Relaxed point defects in ScGaS3 (Cmc21)

Each is one defect in a periodic cell, named by the atoms that it adds and removes. Nearby atoms may have rearranged, and its site needn't be the most stable one. Unless it was free, the lattice is the bulk crystal's, which may come from another functional.

Ga in place of one S atom (Ga11S29Sc10, charge -1), loosely relaxed in r2SCAN+rVV10:
50
Lattice="7.4048 0 -6.1021 5.5536 9.6161 0 5.5536 -9.6161 6.1021" pbc="T T T"
Sc 9.287 3.187 -4.395
Ga 9.281 7.385 -3.991
Ga 12.955 7.448 -3.996
S 7.389 2.113 -3.16
S 5.541 -1.207 -3.054
S 9.255 -1.181 -3.059
S 11.099 2.134 -3.068
S 9.261 5.356 -2.909
S 12.963 5.393 -2.912
Sc 12.98 -3.313 -1.44
Sc 9.257 -3.209 -1.361
Sc 7.416 6.348 -1.319
Sc 11.118 6.368 -1.338
Ga 3.697 2.217 -1.008
Ga 7.371 2.199 -0.936
Ga 14.644 2.132 -0.778
Ga 11.243 2.1 -0.745
S 14.792 -2.07 -0.131
S 3.693 -2.025 -0.127
S 7.405 -2.002 -0.135
S 11.189 -2.007 -0.133
S 5.539 7.535 -0.127
S 1.877 1.232 -0.031
S 5.507 1.235 -0.013
S 9.164 1.242 0.029
S 16.736 1.272 -0.035
S 13.013 -5.346 0.12
S 3.704 4.262 0.142
S 9.323 -5.171 0.205
S 7.365 4.263 0.162
S 11.014 4.387 0.203
Ga 12.96 0.283 0.49
Sc 7.403 -6.461 1.347
Sc 11.113 -6.389 1.604
Sc 5.536 3.188 1.731
Sc 9.227 3.191 1.691
Ga 3.696 -2.169 2.098
Ga 7.409 -2.228 2.082
Ga 11.1 -2.237 2.104
S 9.231 -7.517 2.858
S 11.164 2.083 2.864
S 9.258 -1.243 3.039
S 7.384 2.145 3.024
S 7.424 -4.298 3.13
S 5.568 -1.225 3.055
S 12.962 -1.247 3.06
S 11.142 -4.271 3.194
S 3.676 -4.232 3.176
Sc 9.256 -3.271 4.7
Ga 5.596 -7.41 5.098

Ga in place of one S atom (Ga11S29Sc10, charge +2, atomic moments summing to 0.6 μB), loosely relaxed in r2SCAN+rVV10:
50
Lattice="7.4048 0 -6.1021 5.5536 9.6161 0 5.5536 -9.6161 6.1021" pbc="T T T"
Sc 9.257 3.268 -4.418
Ga 12.936 7.486 -3.932
Ga 9.247 7.551 -3.922
S 11.099 2.042 -3.242
S 7.396 2.111 -3.185
S 5.555 -1.195 -2.933
S 9.234 -1.187 -2.933
S 9.234 5.433 -2.945
S 12.976 5.389 -2.912
Sc 9.245 -3.272 -1.353
Sc 12.939 -3.307 -1.312
Sc 11.103 6.305 -1.344
Sc 7.421 6.418 -1.34
Ga 10.961 1.905 -1.017
Ga 14.962 1.99 -1.003
Ga 3.68 2.238 -0.973
Ga 7.34 2.201 -0.969
Ga 12.988 0.137 -0.865
S 3.75 -2.089 -0.053
S 11.162 -1.949 -0.093
S 14.702 -1.874 -0.088
S 5.594 7.617 -0.054
S 9.194 -5.539 0.045
S 7.406 -2.178 -0.031
S 9.112 1.137 0.03
S 1.88 1.248 0.013
S 5.502 1.257 -0.019
S 11.196 4 0.019
S 12.946 -5.36 0.119
S 16.783 1.184 0.056
S 3.694 4.323 0.126
S 7.426 4.271 0.121
Sc 9.271 3.208 1.619
Sc 11.099 -6.354 1.679
Sc 5.552 3.266 1.654
Sc 7.404 -6.101 1.821
Ga 3.6 -2.161 2.154
Ga 11.151 -2.066 2.174
Ga 7.501 -2.017 2.174
S 9.198 -7.469 2.887
S 7.417 2.056 2.87
S 11.169 2.137 2.891
S 5.538 -1.138 3.128
S 9.305 -1.071 3.141
S 12.97 -1.098 3.147
S 3.731 -4.228 3.196
S 11.078 -4.152 3.183
S 7.442 -4.096 3.266
Sc 9.31 -3.111 4.818
Ga 5.615 -7.454 5.129

Ga in place of one S atom (Ga11S29Sc10, charge +4, atomic moments summing to 0.6 μB), relaxed in r2SCAN+rVV10:
50
Lattice="7.4048 0 -6.1021 5.5536 9.6161 0 5.5536 -9.6161 6.1021" pbc="T T T"
Sc 9.266 3.237 -4.422
Ga 12.933 7.523 -3.957
Ga 9.257 7.493 -3.898
S 11.155 1.994 -3.201
S 7.41 2.071 -3.154
S 5.539 -1.133 -2.999
S 9.229 -1.132 -2.958
S 9.269 5.398 -2.882
S 12.942 5.431 -2.89
Sc 12.947 -3.563 -1.434
Sc 9.187 -3.171 -1.394
Sc 7.442 6.44 -1.316
Sc 11.104 6.463 -1.34
Ga 10.567 2.493 -1.191
Ga 15.337 2.501 -1.17
Ga 3.678 2.188 -0.945
Ga 7.279 2.191 -0.939
Ga 12.981 -0.537 -0.707
S 14.703 -2.063 -0.09
S 3.73 -1.986 -0.063
S 7.417 -1.997 -0.065
S 11.22 -2.047 -0.098
S 5.579 7.635 -0.078
S 9.184 1.221 -0.02
S 16.682 1.204 0.014
S 12.945 -5.451 0.147
S 9.216 -5.379 0.121
S 1.9 1.175 0.067
S 5.495 1.252 0.074
S 11.174 4.199 0.118
S 3.666 4.299 0.115
S 7.414 4.276 0.129
Sc 5.54 3.363 1.647
Sc 9.236 3.212 1.653
Sc 11.111 -6.385 1.763
Sc 7.414 -6.217 1.848
Ga 3.569 -2.142 2.129
Ga 7.533 -2.058 2.136
Ga 11.168 -2.102 2.196
S 9.209 -7.546 2.913
S 7.363 2.01 2.906
S 11.134 2.117 2.922
S 5.547 -1.239 3.124
S 9.32 -1.104 3.124
S 12.986 -1.107 3.108
S 3.637 -4.245 3.16
S 7.503 -4.157 3.186
S 11.137 -4.185 3.201
Sc 9.367 -3.168 4.769
Ga 5.649 -7.565 5.167

Ga in place of one Sc atom (Ga11S30Sc9, charge -2), relaxed in r2SCAN+rVV10:
50
Lattice="7.4048 0 -6.1021 5.5536 9.6161 0 5.5536 -9.6161 6.1021" pbc="T T T"
Sc 9.26 3.232 -4.43
Ga 12.944 7.415 -3.973
Ga 9.259 7.451 -3.981
S 7.42 2.081 -3.17
S 11.108 2.102 -3.13
S 5.56 -1.241 -2.995
S 9.246 -1.235 -3.031
S 12.959 5.345 -2.906
S 9.254 5.37 -2.922
Sc 13.018 -3.233 -1.427
Sc 7.379 6.385 -1.371
Sc 9.28 -3.278 -1.333
Sc 11.104 6.312 -1.334
Ga 3.709 2.22 -0.988
Ga 7.397 2.165 -0.951
Ga 11.129 2.202 -0.896
Ga 14.802 2.201 -0.909
S 3.689 -2.087 -0.115
S 7.408 -2.093 -0.099
S 11.131 -2.075 -0.121
S 14.82 -2.094 -0.098
S 5.533 7.51 -0.09
S 1.86 1.241 -0.034
S 5.527 1.215 -0.004
S 9.249 1.209 -0.004
S 16.692 1.225 -0.028
S 13.002 -5.344 0.112
S 12.97 1.223 0.051
S 7.369 4.24 0.114
S 3.704 4.259 0.129
S 9.279 -5.359 0.153
S 11.089 4.255 0.171
Sc 11.132 -6.375 1.635
Ga 7.405 -6.41 1.731
Sc 5.546 3.222 1.676
Sc 9.236 3.23 1.666
Ga 3.682 -2.196 2.106
Ga 7.406 -2.208 2.122
Ga 11.121 -2.172 2.095
S 9.29 -7.503 2.899
S 11.088 2.106 2.903
S 5.538 -1.216 3.027
S 9.265 -1.208 3.039
S 7.385 2.093 2.963
S 12.951 -1.203 3.076
S 3.681 -4.256 3.173
S 7.413 -4.271 3.17
S 11.135 -4.243 3.159
Sc 9.211 -3.241 4.67
Ga 5.564 -7.393 5.114

One Ga vacancy (Ga19S60Sc20, charge -3), relaxed in r2SCAN+rVV10:
99
Lattice="0 0 12.2041 -9.256 -9.6161 0 9.256 -9.6161 0" pbc="T T T"
S -3.681 -14.965 0.147
S -0.001 -14.979 0.098
S 3.681 -14.956 0.147
S -1.851 -5.344 0.113
S 1.852 -5.348 0.115
Sc -1.745 -16.088 1.747
Sc 1.746 -16.084 1.744
Sc -3.742 -6.363 1.666
Sc -0.001 -6.356 1.663
Sc 3.742 -6.371 1.667
Ga -5.552 -11.768 2.094
Ga -1.831 -11.805 2.108
Ga 1.83 -11.803 2.106
Ga 5.55 -11.762 2.093
Ga 0 -2.141 2.099
S -5.516 -7.514 2.943
S -1.847 -7.486 2.927
S 1.843 -7.489 2.928
S 5.517 -7.522 2.942
S 0.003 -17.034 3.014
S -7.404 -10.796 3.043
S -3.699 -10.818 3.037
S 3.696 -10.812 3.035
S 7.404 -10.793 3.042
S -0.001 -10.836 3.072
S -1.854 -13.856 3.171
S 1.854 -13.853 3.17
S -3.694 -4.218 3.16
S -0.001 -4.219 3.165
S 3.693 -4.224 3.16
Sc -3.677 -12.864 4.722
Sc 3.676 -12.857 4.72
Sc -1.86 -3.204 4.719
Sc 1.859 -3.209 4.72
Sc 0 -12.964 4.815
Ga -5.598 -7.508 5.185
Ga 5.594 -7.52 5.185
Ga -1.85 -7.412 5.153
Ga 1.846 -7.417 5.155
S -5.547 -11.697 5.975
S 5.546 -11.692 5.973
S -1.869 -11.645 5.959
S 1.865 -11.643 5.96
S 0.001 -2.061 5.969
S -7.344 -8.426 6.106
S -3.655 -8.394 6.102
S -0.003 -8.383 6.095
S 3.65 -8.402 6.103
S 7.343 -8.432 6.107
S -3.743 -14.978 6.197
S 3.739 -14.968 6.197
S -1.842 -5.335 6.22
S 1.842 -5.339 6.222
S -0.002 -14.81 6.377
Sc -1.789 -16.111 7.572
Sc 1.787 -16.106 7.572
Sc -3.739 -6.381 7.756
Sc -0.001 -6.361 7.763
Sc 3.737 -6.389 7.759
Ga -1.853 -11.86 8.176
Ga 1.849 -11.856 8.177
Ga -5.544 -11.77 8.199
Ga 5.545 -11.764 8.198
Ga 0 -2.144 8.189
S 0.001 -17.196 9.012
S -5.552 -7.493 9.032
S -1.847 -7.503 9.029
S 1.841 -7.506 9.031
S 5.551 -7.499 9.035
S -0.003 -10.858 9.113
S -7.403 -10.811 9.148
S -3.687 -10.834 9.145
S 3.686 -10.83 9.141
S 7.404 -10.808 9.147
S -1.874 -13.894 9.273
S 1.873 -13.89 9.272
S -3.696 -4.229 9.264
S -0.002 -4.223 9.265
S 3.693 -4.234 9.265
Sc -3.671 -12.876 10.82
Sc -0.002 -12.89 10.78
Sc 3.669 -12.869 10.818
Sc -1.866 -3.214 10.813
Sc 1.863 -3.219 10.814
Ga 0.001 -17.041 11.222
Ga -5.565 -7.382 11.24
Ga -1.856 -7.417 11.249
Ga 5.569 -7.394 11.243
Ga 1.853 -7.421 11.251
S -5.544 -11.693 12.073
S -1.839 -11.701 12.081
S 1.836 -11.697 12.079
S 5.544 -11.687 12.072
S 0 -2.079 12.077
S -7.392 -8.401 12.165
S -3.703 -8.375 12.193
S -0.003 -8.386 12.2
S 3.701 -8.382 12.194
S 7.398 -8.406 12.168
